Relaxed surfaces of Fe2O3 (Cmcm)

Miller indices refer to the conventional cell with roughly a = 2.9 Å, b = 9.5 Å, c = 7.3 Å. A slab's termination, or an adsorbate's site, needn't be the most stable one. Unless it was free, the lattice is the bulk crystal's, which may come from another functional.

A (011) slab (12 Fe and 18 O atoms), relaxed in r2SCAN with the first 10 atoms held:
30
Lattice="2.7998 0 0 0 11.8253 0 0 0 22.2811" pbc="T T F"
O 1.4 2.44 9.92
O 0 5 10.305
O 0 7.691 10.79
Fe 1.4 0.151 11.116
Fe 0 3.141 11.141
Fe 1.4 9.053 11.141
Fe 1.4 6.13 11.166
O 0 10.416 11.491
O 0 1.281 11.976
O 1.4 3.841 12.361
O 0 10.103 7.32
O 1.4 1.2 7.495
O 1.4 4.059 7.891
O 1.4 6.848 8.123
Fe 1.4 11.2 8.1
Fe 0 5.308 8.331
Fe 0 8.413 8.312
Fe 0 2.188 8.361
O 1.4 9.33 9.274
O 0 0.108 9.484
O 0 6.173 12.797
O 1.4 8.776 13.007
Fe 0 4.093 13.92
Fe 0 0.973 13.95
Fe 0 9.694 13.969
Fe 1.4 6.906 14.181
O 1.4 11.259 14.158
O 1.4 2.222 14.39
O 1.4 5.081 14.786
O 0 8.003 14.962

A (011) slab (12 Fe and 18 O atoms), relaxed in r2SCAN with the first 18 atoms held:
30
Lattice="2.7998 0 0 0 11.8253 0 0 0 22.2811" pbc="T T F"
O 0 10.103 6.07
O 1.4 1.2 6.245
O 1.4 4.059 6.641
O 1.4 6.848 6.873
Fe 1.4 11.2 6.85
Fe 0 2.188 7.111
Fe 0 5.308 7.081
Fe 0 8.413 7.062
O 1.4 9.33 8.024
O 0 0.108 8.234
O 1.4 2.44 8.67
O 0 5 9.055
O 0 7.691 9.54
Fe 1.4 0.151 9.866
Fe 0 3.141 9.891
Fe 1.4 6.13 9.916
Fe 1.4 9.053 9.891
O 0 10.416 10.241
O 0 1.145 10.859
O 1.4 3.682 11.143
O 0 6.127 11.507
O 1.4 8.731 11.755
Fe 0 0.812 12.775
Fe 0 3.82 12.758
Fe 0 9.554 12.777
Fe 1.4 6.739 12.901
O 1.4 11.139 13.02
O 1.4 2.114 13.222
O 1.4 4.913 13.51
O 0 7.839 13.695

A (011) slab with OH added as an adsorbate (24 Fe, 1 H and 37 O atoms, net moment 1 μB), relaxed in r2SCAN with the first 36 atoms held:
62
Lattice="5.5996 0 0 0 11.8253 0 0 0 22.2811" pbc="T T F"
O 0 10.103 6.07
O 2.8 10.103 6.07
O 1.4 1.2 6.245
O 4.2 1.2 6.245
O 1.4 4.059 6.641
O 4.2 4.059 6.641
O 1.4 6.848 6.873
O 4.2 6.848 6.873
Fe 1.4 11.2 6.85
Fe 4.2 11.2 6.85
Fe 0 2.188 7.111
Fe 2.8 2.188 7.111
Fe 0 5.308 7.081
Fe 2.8 5.308 7.081
Fe 0 8.413 7.062
Fe 2.8 8.413 7.062
O 1.4 9.33 8.024
O 4.2 9.33 8.024
O 0 0.108 8.234
O 2.8 0.108 8.234
O 1.4 2.44 8.67
O 4.2 2.44 8.67
O 0 5 9.055
O 2.8 5 9.055
O 0 7.691 9.54
O 2.8 7.691 9.54
Fe 1.4 0.151 9.866
Fe 4.2 0.151 9.866
Fe 0 3.141 9.891
Fe 2.8 3.141 9.891
Fe 1.4 6.13 9.916
Fe 4.2 6.13 9.916
Fe 1.4 9.053 9.891
Fe 4.2 9.053 9.891
O 0 10.416 10.241
O 2.8 10.416 10.241
O 0.064 1.178 10.831
O 2.875 1.201 10.809
O 1.413 3.695 11.091
O 4.215 3.721 11.071
O 1.975 6.277 11.654
O 4.702 6.296 11.678
O 0.823 8.734 11.91
O 3.599 8.813 12.018
Fe 3.11 0.864 12.732
Fe 0.301 0.839 12.759
O 1.764 11.353 12.793
Fe 1.814 3.832 12.917
Fe 4.607 3.856 12.895
Fe 3.409 6.776 12.931
Fe 0.608 6.713 12.977
Fe 2.111 9.52 13.032
Fe 5.022 9.504 13.043
O 4.532 11.329 13.006
O 4.524 2.084 13.314
O 1.723 2.061 13.356
O 3.228 4.904 13.539
O 0.435 4.897 13.557
O 2.144 7.536 13.894
O 4.761 7.561 13.888
O 0.748 9.681 14.51
H 0.747 8.903 15.081

A (011) slab (24 Fe and 36 O atoms), relaxed in r2SCAN with the first 36 atoms held:
60
Lattice="5.5996 0 0 0 11.8253 0 0 0 22.2811" pbc="T T F"
O 0 10.103 6.07
O 2.8 10.103 6.07
O 1.4 1.2 6.245
O 4.2 1.2 6.245
O 1.4 4.059 6.641
O 4.2 4.059 6.641
O 1.4 6.848 6.873
O 4.2 6.848 6.873
Fe 1.4 11.2 6.85
Fe 4.2 11.2 6.85
Fe 0 2.188 7.111
Fe 2.8 2.188 7.111
Fe 0 5.308 7.081
Fe 2.8 5.308 7.081
Fe 0 8.413 7.062
Fe 2.8 8.413 7.062
O 1.4 9.33 8.024
O 4.2 9.33 8.024
O 0 0.108 8.234
O 2.8 0.108 8.234
O 1.4 2.44 8.67
O 4.2 2.44 8.67
O 0 5 9.055
O 2.8 5 9.055
O 0 7.691 9.54
O 2.8 7.691 9.54
Fe 1.4 0.151 9.866
Fe 4.2 0.151 9.866
Fe 0 3.141 9.891
Fe 2.8 3.141 9.891
Fe 1.4 6.13 9.916
Fe 4.2 6.13 9.916
Fe 1.4 9.053 9.891
Fe 4.2 9.053 9.891
O 0 10.416 10.241
O 2.8 10.416 10.241
O 0.075 1.129 10.884
O 2.875 1.13 10.883
O 1.415 3.652 11.106
O 4.215 3.651 11.106
O 2.002 6.236 11.65
O 4.803 6.236 11.649
O 0.973 8.764 11.806
O 3.773 8.762 11.806
Fe 0.311 0.776 12.799
Fe 3.111 0.778 12.798
Fe 1.847 3.808 12.919
Fe 4.647 3.808 12.919
Fe 2.337 9.433 12.877
Fe 5.137 9.432 12.877
Fe 0.696 6.713 12.987
Fe 3.496 6.713 12.988
O 1.774 11.213 13.09
O 4.574 11.212 13.091
O 1.733 2.017 13.349
O 4.533 2.017 13.35
O 0.473 4.878 13.584
O 3.273 4.878 13.584
O 2.184 7.788 13.831
O 4.985 7.788 13.832

A (011) slab (24 Fe and 36 O atoms), relaxed in HSE06+D4 with the first 36 atoms held:
60
Lattice="5.5996 0 0 0 11.8253 0 0 0 22.2811" pbc="T T F"
O 0 10.103 6.07
O 2.8 10.103 6.07
O 1.4 1.2 6.245
O 4.2 1.2 6.245
O 1.4 4.059 6.641
O 4.2 4.059 6.641
O 1.4 6.848 6.873
O 4.2 6.848 6.873
Fe 1.4 11.2 6.85
Fe 4.2 11.2 6.85
Fe 0 2.188 7.111
Fe 2.8 2.188 7.111
Fe 0 5.308 7.081
Fe 2.8 5.308 7.081
Fe 0 8.413 7.062
Fe 2.8 8.413 7.062
O 1.4 9.33 8.024
O 4.2 9.33 8.024
O 0 0.108 8.234
O 2.8 0.108 8.234
O 1.4 2.44 8.67
O 4.2 2.44 8.67
O 0 5 9.055
O 2.8 5 9.055
O 0 7.691 9.54
O 2.8 7.691 9.54
Fe 1.4 0.151 9.866
Fe 4.2 0.151 9.866
Fe 0 3.141 9.891
Fe 2.8 3.141 9.891
Fe 1.4 6.13 9.916
Fe 4.2 6.13 9.916
Fe 1.4 9.053 9.891
Fe 4.2 9.053 9.891
O 0 10.416 10.241
O 2.8 10.416 10.241
O 0.064 1.088 10.895
O 2.864 1.088 10.895
O 1.404 3.649 11.102
O 4.204 3.649 11.102
O 2.04 6.219 11.626
O 4.84 6.219 11.626
O 0.971 8.746 11.813
O 3.771 8.746 11.812
Fe 0.29 0.768 12.808
Fe 3.09 0.769 12.808
Fe 2.349 9.436 12.849
Fe 5.149 9.436 12.849
Fe 1.865 3.817 12.918
Fe 4.665 3.817 12.917
Fe 0.729 6.73 12.968
Fe 3.528 6.73 12.969
O 1.731 11.201 13.092
O 4.53 11.201 13.092
O 1.713 2.009 13.338
O 4.513 2.009 13.338
O 0.49 4.87 13.577
O 3.289 4.87 13.577
O 2.206 7.797 13.818
O 5.006 7.797 13.818

A (011) slab with OH added as an adsorbate (24 Fe, 1 H and 37 O atoms, net moment 1 μB), relaxed in HSE06+D4 with the first 36 atoms held:
62
Lattice="5.5996 0 0 0 11.8253 0 0 0 22.2811" pbc="T T F"
O 0 10.103 6.07
O 2.8 10.103 6.07
O 1.4 1.2 6.245
O 4.2 1.2 6.245
O 1.4 4.059 6.641
O 4.2 4.059 6.641
O 1.4 6.848 6.873
O 4.2 6.848 6.873
Fe 1.4 11.2 6.85
Fe 4.2 11.2 6.85
Fe 0 2.188 7.111
Fe 2.8 2.188 7.111
Fe 0 5.308 7.081
Fe 2.8 5.308 7.081
Fe 0 8.413 7.062
Fe 2.8 8.413 7.062
O 1.4 9.33 8.024
O 4.2 9.33 8.024
O 0 0.108 8.234
O 2.8 0.108 8.234
O 1.4 2.44 8.67
O 4.2 2.44 8.67
O 0 5 9.055
O 2.8 5 9.055
O 0 7.691 9.54
O 2.8 7.691 9.54
Fe 1.4 0.151 9.866
Fe 4.2 0.151 9.866
Fe 0 3.141 9.891
Fe 2.8 3.141 9.891
Fe 1.4 6.13 9.916
Fe 4.2 6.13 9.916
Fe 1.4 9.053 9.891
Fe 4.2 9.053 9.891
O 0 10.416 10.241
O 2.8 10.416 10.241
O 0.053 1.185 10.81
O 2.869 1.21 10.787
O 4.204 3.752 11.046
O 1.399 3.722 11.072
O 2.029 6.277 11.631
O 4.744 6.292 11.662
O 0.858 8.733 11.896
O 3.634 8.81 12.003
Fe 0.284 0.86 12.742
Fe 3.095 0.886 12.713
O 1.729 11.378 12.72
Fe 1.85 3.856 12.897
Fe 4.638 3.891 12.87
Fe 3.454 6.815 12.898
Fe 0.654 6.718 12.973
Fe 5.073 9.53 12.994
Fe 2.154 9.56 12.963
O 4.498 11.339 12.986
O 1.708 2.074 13.329
O 4.508 2.104 13.276
O 3.257 4.911 13.528
O 0.468 4.894 13.555
O 2.205 7.542 13.872
O 4.795 7.579 13.863
O 0.81 9.704 14.453
H 0.807 8.935 15.03

A (011) slab (36 Fe and 54 O atoms), relaxed in r2SCAN+U with the first 30 atoms held:
90
Lattice="8.4487 0 0 0 11.8645 0 0 0 22.3131" pbc="T T F"
O 1.408 2.443 8.68
O 4.224 2.443 8.68
O 7.041 2.443 8.68
O 0 5.018 9.07
O 2.816 5.018 9.07
O 5.632 5.018 9.07
O 0 7.712 9.55
O 2.816 7.712 9.55
O 5.632 7.712 9.55
Fe 1.408 0.155 9.884
Fe 4.224 0.155 9.884
Fe 7.041 0.155 9.884
Fe 0 3.15 9.907
Fe 2.816 3.15 9.907
Fe 5.632 3.15 9.907
Fe 1.408 6.145 9.929
Fe 4.224 6.145 9.929
Fe 7.041 6.145 9.929
Fe 1.408 9.083 9.907
Fe 4.224 9.083 9.907
Fe 7.041 9.083 9.907
O 0 10.453 10.263
O 2.816 10.453 10.263
O 5.632 10.453 10.263
O 0 1.283 10.743
O 2.816 1.283 10.743
O 5.632 1.283 10.743
O 1.408 3.858 11.133
O 4.224 3.858 11.133
O 7.041 3.858 11.133
O 0 9.961 6.042
O 2.816 9.961 6.042
O 5.632 9.961 6.042
O 1.406 1.021 6.227
O 4.223 1.021 6.227
O 7.039 1.021 6.227
O 2.815 3.873 6.64
O 5.631 3.873 6.64
O 8.447 3.873 6.64
Fe 1.408 11.031 6.817
Fe 4.224 11.031 6.817
Fe 7.041 11.031 6.817
O 1.407 6.827 6.966
O 4.224 6.827 6.966
O 7.04 6.827 6.966
Fe -0.001 8.265 7.144
Fe 2.816 8.265 7.144
Fe 5.632 8.265 7.144
Fe 2.814 1.918 7.15
Fe 5.631 1.918 7.15
Fe 8.447 1.918 7.15
Fe 1.407 4.961 7.288
Fe 4.223 4.961 7.288
Fe 7.039 4.962 7.288
O 1.408 9.321 8.02
O 4.224 9.321 8.02
O 7.04 9.321 8.02
O 2.814 0.084 8.278
O 5.631 0.084 8.278
O 8.447 0.084 8.278
O 2.806 6.217 11.533
O 5.622 6.217 11.533
O 8.438 6.218 11.533
O 1.404 8.845 11.793
O 4.22 8.845 11.793
O 7.037 8.845 11.793
Fe 1.395 1.341 12.525
Fe 4.211 1.341 12.525
Fe 7.027 1.34 12.525
Fe 2.802 4.383 12.663
Fe 5.618 4.384 12.662
Fe 8.434 4.384 12.663
Fe 2.812 9.902 12.668
Fe 5.629 9.902 12.668
Fe 8.445 9.902 12.668
O 1.403 11.339 12.845
O 4.219 11.339 12.845
O 7.035 11.339 12.845
Fe 1.403 7.136 12.996
Fe 4.219 7.136 12.996
Fe 7.035 7.136 12.996
O 2.804 2.429 13.173
O 5.62 2.429 13.173
O 8.436 2.429 13.173
O 1.396 5.28 13.586
O 4.212 5.28 13.586
O 7.028 5.28 13.586
O 2.812 8.205 13.77
O 5.628 8.205 13.77
O 8.444 8.205 13.77

A (011) slab with H2O added as an adsorbate (36 Fe, 2 H and 55 O atoms), relaxed in r2SCAN+U with the first 27 atoms held:
93
Lattice="8.4487 0 0 0 11.8645 0 0 0 22.3131" pbc="T T F"
O 0 9.961 6.043
O 2.816 9.961 6.043
O 5.632 9.961 6.043
O 1.406 1.021 6.227
O 4.223 1.021 6.227
O 7.039 1.021 6.227
O 2.815 3.873 6.641
O 5.631 3.873 6.641
O 8.447 3.873 6.641
Fe 1.408 11.031 6.818
Fe 4.224 11.031 6.818
Fe 7.041 11.031 6.817
O 1.407 6.827 6.967
O 4.224 6.827 6.967
O 7.04 6.827 6.967
Fe -0.001 8.265 7.144
Fe 2.816 8.265 7.144
Fe 5.632 8.265 7.144
Fe 2.814 1.918 7.151
Fe 5.631 1.918 7.151
Fe 8.447 1.918 7.151
Fe 1.407 4.961 7.288
Fe 4.223 4.961 7.288
Fe 7.039 4.962 7.288
O 1.408 9.321 8.021
O 4.224 9.321 8.021
O 7.04 9.321 8.021
O 0.007 0.037 8.225
O 2.808 0.038 8.226
O 5.632 0.031 8.222
O 1.409 2.405 8.703
O 4.235 2.472 8.653
O 7.032 2.473 8.653
O 0 5.025 9.062
O 2.825 5.025 9.062
O 5.637 5.03 9.071
O 0.005 7.601 9.588
O 2.811 7.601 9.588
O 5.632 7.599 9.578
Fe 4.217 0.013 9.685
Fe 7.049 0.012 9.685
Fe 1.408 0.114 9.791
Fe 0.001 3.076 9.94
Fe 2.82 3.075 9.939
Fe 5.635 3.114 9.903
Fe 4.216 9.017 9.93
Fe 7.049 9.017 9.93
Fe 1.409 9.051 9.933
Fe 1.411 6.126 10.149
Fe 4.226 6.14 10.151
Fe 7.046 6.14 10.152
O 5.633 10.429 10.303
O 0.01 10.459 10.303
O 2.807 10.46 10.302
O 2.928 1.163 10.728
O 8.34 1.162 10.726
O 5.634 1.132 10.772
O 4.223 3.71 11.205
O 7.048 3.71 11.207
O 1.411 3.761 11.188
O 0.006 6.135 11.669
O 2.817 6.134 11.669
O 5.636 6.128 11.657
O 4.216 8.736 11.825
O 7.051 8.735 11.825
O 1.41 8.774 11.842
Fe 4.194 1.172 12.363
Fe 7.08 1.172 12.364
Fe 0.005 4.194 12.725
Fe 2.818 4.197 12.72
Fe 5.634 9.812 12.683
Fe 5.636 4.154 12.759
Fe 2.824 9.757 12.788
Fe 8.444 9.756 12.787
O 4.208 11.203 12.918
O 7.06 11.202 12.919
O 5.637 2.224 13.136
Fe 1.41 6.988 13.101
Fe 4.236 6.994 13.096
Fe 7.032 6.994 13.096
O 2.845 2.253 13.296
O 8.43 2.25 13.295
O 1.41 11.107 13.27
Fe 1.414 1.084 13.585
O 1.411 5.092 13.672
O 4.227 5.102 13.657
O 7.044 5.103 13.657
O 5.634 8.093 13.832
O 0 8.056 13.861
O 2.819 8.054 13.861
O 1.451 1.465 15.669
H 2.192 2.073 15.791
H 0.658 1.974 15.878

A (011) slab with H2O added as an adsorbate (36 Fe, 2 H and 55 O atoms), relaxed in r2SCAN+U with the first 27 atoms held:
93
Lattice="8.4487 0 0 0 11.8645 0 0 0 22.3131" pbc="T T F"
O 0 9.961 6.043
O 2.816 9.961 6.043
O 5.632 9.961 6.043
O 1.406 1.021 6.227
O 4.223 1.021 6.227
O 7.039 1.021 6.227
O 2.815 3.873 6.641
O 5.631 3.873 6.641
O 8.447 3.873 6.641
Fe 1.408 11.031 6.818
Fe 4.224 11.031 6.818
Fe 7.041 11.031 6.817
O 1.407 6.827 6.967
O 4.224 6.827 6.967
O 7.04 6.827 6.967
Fe -0.001 8.265 7.144
Fe 2.816 8.265 7.144
Fe 5.632 8.265 7.144
Fe 2.814 1.918 7.151
Fe 5.631 1.918 7.151
Fe 8.447 1.918 7.151
Fe 1.407 4.961 7.288
Fe 4.223 4.961 7.288
Fe 7.039 4.962 7.288
O 1.408 9.321 8.021
O 4.224 9.321 8.021
O 7.04 9.321 8.021
O 0.005 0.032 8.243
O 5.627 0.035 8.233
O 2.808 0.061 8.219
O 4.228 2.464 8.647
O 7.019 2.45 8.654
O 1.399 2.463 8.653
O 2.781 5.038 9.044
O 5.624 5.042 9.045
O 8.441 5.036 9.058
O 0 7.612 9.587
O 2.816 7.604 9.589
O 5.636 7.607 9.61
Fe 4.217 0.032 9.698
Fe 7.028 0.043 9.697
Fe 1.426 0.028 9.754
Fe 2.818 3.128 9.88
Fe 5.615 3.108 9.912
Fe 8.427 3.133 9.879
Fe 1.435 9.017 9.962
Fe 4.218 9.026 9.967
Fe 7.032 8.998 9.961
Fe 1.394 6.168 10.115
Fe 4.213 6.108 10.176
Fe 7.024 6.123 10.158
O 2.826 10.446 10.208
O 5.639 10.431 10.312
O 8.431 10.45 10.307
O 2.878 1.204 10.723
O 8.388 1.21 10.719
O 5.612 1.147 10.781
O 4.214 3.817 11.131
O 1.398 3.591 11.212
O 7.016 3.743 11.163
O 2.775 6.106 11.629
O 8.446 6.119 11.645
O 5.626 6.159 11.664
O 1.364 8.761 11.89
O 4.166 8.768 11.875
O 7.129 8.785 11.931
Fe 1.382 1.472 12.267
Fe 6.989 1.281 12.409
O 1.47 11.506 12.406
Fe 4.164 1.086 12.539
Fe 0.037 10.207 12.458
Fe 2.839 4.172 12.749
Fe 5.606 4.175 12.746
Fe 5.608 9.78 12.748
Fe 8.417 4.206 12.767
O 6.953 11.322 12.849
Fe 1.461 6.895 13.05
Fe 2.692 9.746 12.982
Fe 4.258 7.003 13.124
Fe 7.024 6.99 13.082
O 4.152 11.127 13.076
O 2.847 2.291 13.192
O 5.549 2.271 13.167
O 8.378 2.323 13.189
O 1.424 5.039 13.642
O 4.221 5.13 13.645
O 6.994 5.102 13.638
O 2.82 7.949 13.888
O 5.656 8.1 13.861
O 0.034 7.431 14.235
O 0.926 9.86 14.245
H 0.235 8.352 14.529
H 0.859 10.626 14.824

A (011) slab with NH3 added as an adsorbate (36 Fe, 3 H, 1 N and 54 O atoms), relaxed in r2SCAN+U with the first 27 atoms held:
94
Lattice="8.4487 0 0 0 11.8645 0 0 0 22.3131" pbc="T T F"
O 0 9.961 6.043
O 2.816 9.961 6.043
O 5.632 9.961 6.043
O 1.406 1.021 6.227
O 4.223 1.021 6.227
O 7.039 1.021 6.227
O 2.815 3.873 6.641
O 5.631 3.873 6.641
O 8.447 3.873 6.641
Fe 1.408 11.031 6.818
Fe 4.224 11.031 6.818
Fe 7.041 11.031 6.817
O 1.407 6.827 6.967
O 4.224 6.827 6.967
O 7.04 6.827 6.967
Fe -0.001 8.265 7.144
Fe 2.816 8.265 7.144
Fe 5.632 8.265 7.144
Fe 2.814 1.918 7.151
Fe 5.631 1.918 7.151
Fe 8.447 1.918 7.151
Fe 1.407 4.961 7.288
Fe 4.223 4.961 7.288
Fe 7.039 4.962 7.288
O 1.408 9.321 8.021
O 4.224 9.321 8.021
O 7.04 9.321 8.021
O 2.814 0.047 8.227
O 5.631 0.033 8.239
O 8.447 0.048 8.226
O 1.406 2.422 8.697
O 4.224 2.416 8.695
O 7.038 2.416 8.695
O 2.823 5.02 9.04
O 5.63 5.015 9.047
O 8.437 5.02 9.04
O 0.003 7.606 9.588
O 2.812 7.606 9.588
O 5.632 7.607 9.558
Fe 1.407 0.049 9.713
Fe 4.219 0.046 9.72
Fe 7.043 0.045 9.719
Fe 2.819 3.132 9.915
Fe 5.631 3.108 9.934
Fe 8.442 3.133 9.915
Fe 1.408 9.015 9.947
Fe 4.217 9.024 9.917
Fe 7.048 9.025 9.917
Fe 4.22 6.137 10.109
Fe 7.041 6.138 10.109
Fe 1.406 6.136 10.287
O 5.632 10.444 10.312
O 2.829 10.472 10.276
O 8.436 10.473 10.274
O 5.631 1.143 10.823
O 0.005 1.156 10.819
O 2.808 1.157 10.819
O 4.231 3.699 11.204
O 7.03 3.699 11.204
O 1.406 3.796 11.171
O 2.901 6.082 11.615
O 5.63 6.137 11.637
O 8.361 6.082 11.614
O 4.196 8.76 11.813
O 7.068 8.76 11.814
O 1.407 8.85 11.815
Fe 1.407 1.224 12.481
Fe 4.221 1.226 12.472
Fe 7.042 1.225 12.472
Fe 2.82 4.257 12.725
Fe 8.443 4.258 12.726
Fe 0.015 9.835 12.711
Fe 2.801 9.838 12.706
Fe 5.633 9.831 12.676
Fe 5.632 4.231 12.774
O 4.224 11.229 12.917
O 7.04 11.229 12.918
Fe 4.195 7.04 12.993
Fe 7.07 7.042 12.997
O 1.407 11.251 12.973
O 0.002 2.325 13.189
O 2.812 2.324 13.189
O 5.631 2.302 13.215
O 1.408 5.136 13.717
O 4.218 5.17 13.679
O 7.046 5.173 13.677
O 5.631 8.083 13.771
O 2.851 8.171 13.934
O 8.414 8.172 13.933
Fe 1.409 7.015 14.069
N 1.423 6.647 16.162
H 2.128 5.946 16.365
H 0.527 6.281 16.465
H 1.631 7.482 16.698

A (011) slab with NH3 added as an adsorbate (36 Fe, 3 H, 1 N and 54 O atoms), relaxed in r2SCAN+U with the first 27 atoms held:
94
Lattice="8.4487 0 0 0 11.8645 0 0 0 22.3131" pbc="T T F"
O 0 9.961 6.043
O 2.816 9.961 6.043
O 5.632 9.961 6.043
O 1.406 1.021 6.227
O 4.223 1.021 6.227
O 7.039 1.021 6.227
O 2.815 3.873 6.641
O 5.631 3.873 6.641
O 8.447 3.873 6.641
Fe 1.408 11.031 6.818
Fe 4.224 11.031 6.818
Fe 7.041 11.031 6.817
O 1.407 6.827 6.967
O 4.224 6.827 6.967
O 7.04 6.827 6.967
Fe -0.001 8.265 7.144
Fe 2.816 8.265 7.144
Fe 5.632 8.265 7.144
Fe 2.814 1.918 7.151
Fe 5.631 1.918 7.151
Fe 8.447 1.918 7.151
Fe 1.407 4.961 7.288
Fe 4.223 4.961 7.288
Fe 7.039 4.962 7.288
O 1.408 9.321 8.021
O 4.224 9.321 8.021
O 7.04 9.321 8.021
O 0.007 0.036 8.226
O 2.807 0.035 8.227
O 5.631 0.027 8.225
O 1.408 2.406 8.702
O 4.234 2.472 8.652
O 7.031 2.472 8.652
O 2.823 5.024 9.061
O 5.635 5.029 9.07
O 8.446 5.024 9.061
O 0.004 7.599 9.583
O 2.811 7.599 9.583
O 5.632 7.599 9.574
Fe 4.215 0.013 9.687
Fe 7.049 0.013 9.686
Fe 1.408 0.112 9.792
Fe 0 3.076 9.941
Fe 2.818 3.075 9.941
Fe 5.633 3.114 9.902
Fe 1.408 9.046 9.929
Fe 4.215 9.013 9.925
Fe 7.051 9.013 9.925
Fe 1.409 6.121 10.152
Fe 4.224 6.138 10.151
Fe 7.044 6.137 10.152
O 5.633 10.427 10.315
O 0.011 10.458 10.304
O 2.807 10.457 10.306
O 2.926 1.163 10.726
O 8.34 1.163 10.725
O 5.633 1.133 10.773
O 4.222 3.707 11.207
O 7.046 3.708 11.207
O 1.409 3.765 11.186
O 0.002 6.136 11.667
O 2.817 6.136 11.667
O 5.634 6.128 11.655
O 4.216 8.732 11.819
O 7.052 8.733 11.819
O 1.408 8.763 11.834
Fe 4.188 1.18 12.364
Fe 7.08 1.18 12.365
Fe 5.633 9.827 12.65
Fe 0.004 4.191 12.732
Fe 2.815 4.192 12.729
Fe 5.634 4.158 12.759
Fe 2.823 9.756 12.77
Fe 8.444 9.754 12.775
O 4.205 11.207 12.919
O 7.062 11.207 12.921
O 5.634 2.226 13.14
Fe 1.409 6.991 13.097
Fe 4.235 6.997 13.093
Fe 7.031 6.997 13.094
O 2.836 2.254 13.292
O 8.432 2.254 13.292
O 1.41 11.092 13.265
Fe 1.41 1.081 13.594
O 1.41 5.099 13.669
O 4.226 5.107 13.656
O 7.042 5.107 13.657
O 5.633 8.096 13.826
O 0 8.061 13.862
O 2.818 8.062 13.86
N 1.41 1.08 15.716
H 2.053 1.794 16.043
H 1.689 0.188 16.11
H 0.486 1.309 16.066

A (011) slab (24 Fe and 36 O atoms), relaxed in r2SCAN+U with the first 20 atoms held:
60
Lattice="5.6324 0 0 0 11.8645 0 0 0 22.3131" pbc="T T F"
O 1.408 2.443 8.68
O 4.224 2.443 8.68
O 0 5.018 9.07
O 2.816 5.018 9.07
O 0 7.712 9.55
O 2.816 7.712 9.55
Fe 1.408 0.155 9.884
Fe 4.224 0.155 9.884
Fe 0 3.15 9.906
Fe 2.816 3.15 9.906
Fe 1.408 6.145 9.929
Fe 4.224 6.145 9.929
Fe 1.408 9.083 9.906
Fe 4.224 9.083 9.906
O 0 10.453 10.263
O 2.816 10.453 10.263
O 0 1.283 10.743
O 2.816 1.283 10.743
O 1.408 3.858 11.133
O 4.224 3.858 11.133
O 0.001 9.961 6.041
O 2.818 9.962 6.041
O 1.413 1.022 6.225
O 4.229 1.022 6.226
O 0.005 3.872 6.64
O 2.821 3.872 6.64
Fe 1.41 11.03 6.817
Fe 4.226 11.03 6.817
O 1.41 6.827 6.963
O 4.226 6.827 6.965
Fe 0.006 1.916 7.15
Fe 2.822 1.917 7.15
Fe 0.001 8.265 7.143
Fe 2.818 8.265 7.143
Fe 1.414 4.962 7.287
Fe 4.23 4.961 7.287
O 1.41 9.32 8.019
O 4.226 9.32 8.019
O 0.004 0.083 8.278
O 2.821 0.083 8.277
O 2.805 6.219 11.534
O 5.622 6.218 11.533
O 1.404 8.846 11.793
O 4.22 8.845 11.793
Fe 1.393 1.34 12.527
Fe 4.209 1.34 12.526
Fe 2.802 4.384 12.662
Fe 5.618 4.384 12.662
Fe 2.812 9.902 12.668
Fe 5.628 9.902 12.669
O 1.402 11.339 12.847
O 4.219 11.339 12.846
Fe 1.403 7.136 12.995
Fe 4.219 7.136 12.996
O 2.802 2.429 13.173
O 5.619 2.429 13.173
O 1.396 5.28 13.586
O 4.212 5.28 13.586
O 2.812 8.205 13.77
O 5.628 8.204 13.771

A (011) slab with H added as an adsorbate (24 Fe, 1 H and 36 O atoms, net moment 1 μB), relaxed in r2SCAN+U with the first 18 atoms held:
61
Lattice="5.6324 0 0 0 11.8645 0 0 0 22.3131" pbc="T T F"
O 0.001 9.961 6.042
O 2.818 9.962 6.042
O 1.413 1.022 6.226
O 4.229 1.022 6.227
O 0.005 3.872 6.641
O 2.821 3.872 6.641
Fe 1.41 11.03 6.818
Fe 4.226 11.03 6.818
O 1.41 6.827 6.964
O 4.226 6.827 6.966
Fe 0.001 8.265 7.144
Fe 2.818 8.265 7.144
Fe 0.006 1.916 7.151
Fe 2.822 1.917 7.151
Fe 1.414 4.962 7.288
Fe 4.23 4.961 7.288
O 1.41 9.32 8.02
O 4.226 9.32 8.02
O 0.011 0.032 8.229
O 2.827 0.031 8.226
O 1.414 2.424 8.689
O 4.233 2.454 8.664
O 0.006 5.028 9.06
O 2.795 5.027 9.06
O 2.806 7.6 9.578
O 5.628 7.6 9.579
Fe 1.427 0.046 9.705
Fe 4.24 0.031 9.727
Fe 2.824 3.091 9.934
Fe 5.626 3.122 9.913
Fe 1.397 9.036 9.928
Fe 4.214 9.012 9.92
Fe 1.395 6.163 10.139
Fe 4.205 6.097 10.183
O 2.8 10.446 10.307
O 5.622 10.446 10.311
O 0.008 1.143 10.778
O 2.888 1.144 10.766
O 1.395 3.644 11.233
O 4.214 3.799 11.157
O 2.775 6.132 11.665
O 5.622 6.132 11.666
O 4.204 8.678 11.806
O 1.39 8.762 11.829
Fe 1.359 1.424 12.29
Fe 4.199 1.13 12.6
Fe 2.79 4.143 12.804
Fe 5.586 4.168 12.785
Fe 2.831 9.678 12.773
Fe 5.577 9.675 12.771
O 4.205 11.103 13.018
Fe 1.386 6.944 13.099
Fe 4.199 6.943 13.106
O 2.815 2.273 13.248
O 5.482 2.323 13.247
O 1.386 11.085 13.235
O 1.378 5.098 13.677
O 4.185 5.117 13.682
O 2.795 8.035 13.858
O 5.609 8.034 13.856
H 1.37 11.351 14.162
